Relaxed structures from a DFT study of gaseous Sn(CH2tBu)Cl3; name: trichloro(neopentyl)tin

They can include metastable forms and fragments. An ion may have rearranged or come apart. Learned potentials proposed many of the starting structures.

The neutral form of Sn(CH2tBu)Cl3 (5 C, 3 Cl, 11 H and 1 Sn atoms, singlet), relaxed in ωB97X-D3(BJ):
20
pbc="F F F"
Sn -1.194 0.359 2.146
C 0.725 1.35 -0.768
C 0.363 -0.12 -0.512
C -1.033 -0.421 -1.077
C 1.399 -1.026 -1.198
C 0.401 -0.417 0.998
H 0.014 2.037 -0.282
H 0.713 1.568 -1.847
H 1.735 1.578 -0.389
H -1.793 0.274 -0.679
H -1.351 -1.448 -0.836
H -1.042 -0.31 -2.173
H 2.406 -0.859 -0.784
H 1.438 -0.82 -2.28
H 1.147 -2.091 -1.063
H 0.339 -1.501 1.191
H 1.329 -0.052 1.466
Cl -2.1 2.392 1.56
Cl -2.973 -1.103 2.191
Cl -0.522 0.611 4.335

The cation of Sn(CH2tBu)Cl3 (5 C, 3 Cl, 11 H and 1 Sn atoms, charge +1, doublet), relaxed in ωB97X-D3(BJ):
20
pbc="F F F"
Sn -0.201 -1.354 -2.22
C 1.031 1.175 -0.261
C 0.01 0.304 0.475
C 0.515 0.105 1.986
C -1.386 0.923 0.506
C 0.027 -1.131 0.091
H 1.128 2.148 0.241
H 0.7 1.383 -1.293
H 2.026 0.706 -0.297
H -0.156 -0.545 2.564
H 0.482 1.122 2.407
H 1.544 -0.275 2.026
H -1.78 1.067 -0.511
H -1.347 1.912 0.984
H -2.095 0.298 1.071
H -0.807 -1.764 0.426
H 1.001 -1.648 0.09
Cl 1.935 -1.227 -2.929
Cl -1.542 0.23 -3.098
Cl -1.086 -3.429 -2.26

The anion of Sn(CH2tBu)Cl3 (5 C, 3 Cl, 11 H and 1 Sn atoms, charge -1, doublet), relaxed in ωB97X-D3(BJ):
20
pbc="F F F"
Sn -0.867 1.145 2.167
C 0.542 1.142 -1.106
C 0.17 -0.232 -0.531
C -1.272 -0.578 -0.932
C 1.118 -1.291 -1.125
C 0.32 -0.238 0.999
H -0.134 1.93 -0.737
H 0.488 1.131 -2.209
H 1.562 1.436 -0.809
H -1.985 0.176 -0.563
H -1.584 -1.544 -0.504
H -1.368 -0.634 -2.031
H 2.166 -1.071 -0.861
H 1.041 -1.322 -2.226
H 0.876 -2.295 -0.738
H 0.064 -1.227 1.414
H 1.358 -0.008 1.291
Cl 0.632 3.174 1.942
Cl -3.04 -0.154 2.233
Cl -0.087 0.461 4.327

The neutral form of Sn(CH2tBu)Cl2 (5 C, 2 Cl, 11 H and 1 Sn atoms, doublet), relaxed in ωB97X-D3(BJ):
19
pbc="F F F"
Sn -0.952 2.011 1.452
C 0.357 -1.05 -1.589
C 0.279 -0.347 -0.221
C -0.382 -1.288 0.796
C 1.697 0.007 0.247
C -0.555 0.928 -0.387
H -0.646 -1.331 -1.947
H 0.963 -1.968 -1.52
H 0.818 -0.394 -2.345
H -0.396 -0.848 1.808
H -1.425 -1.511 0.518
H 0.167 -2.241 0.862
H 1.683 0.499 1.235
H 2.319 -0.898 0.337
H 2.192 0.69 -0.463
H -0.077 1.66 -1.056
H -1.57 0.717 -0.764
Cl -2.981 1.185 2.281
Cl -1.489 4.18 0.755

The cation of Sn(CH2tBu)Cl2 (5 C, 2 Cl, 11 H and 1 Sn atoms, charge +1, singlet), relaxed in ωB97X-D3(BJ):
19
pbc="F F F"
Sn 0.847 0.76 2.19
C -1.227 -1.104 -1.132
C -0.267 -0.16 -0.387
C 1.154 -0.743 -0.394
C -0.269 1.229 -1.04
C -0.762 -0.053 1.072
H -2.26 -0.727 -1.095
H -0.933 -1.179 -2.189
H -1.211 -2.118 -0.7
H 1.221 -1.697 0.153
H 1.526 -0.908 -1.416
H 1.897 -0.029 0.049
H 0.087 1.166 -2.079
H 0.394 1.94 -0.514
H -1.282 1.66 -1.056
H -1.643 0.593 1.2
H -0.949 -1.032 1.541
Cl 1.61 2.87 2.177
Cl 2.068 -0.469 3.62

The anion of Sn(CH2tBu)Cl2 (5 C, 2 Cl, 11 H and 1 Sn atoms, charge -1, singlet), relaxed in ωB97X-D3(BJ):
19
pbc="F F F"
Sn -0.288 1.993 1.9
C -0.094 -0.893 -1.667
C 0.206 -0.33 -0.265
C -0.331 -1.314 0.787
C 1.73 -0.201 -0.104
C -0.456 1.049 -0.091
H -1.181 -1.016 -1.809
H 0.386 -1.877 -1.823
H 0.271 -0.205 -2.448
H -0.077 -0.987 1.809
H -1.43 -1.379 0.74
H 0.09 -2.325 0.639
H 1.991 0.189 0.894
H 2.231 -1.178 -0.23
H 2.144 0.495 -0.853
H -0.031 1.767 -0.817
H -1.539 0.987 -0.299
Cl -2.479 1.091 2.653
Cl -1.143 4.131 0.984
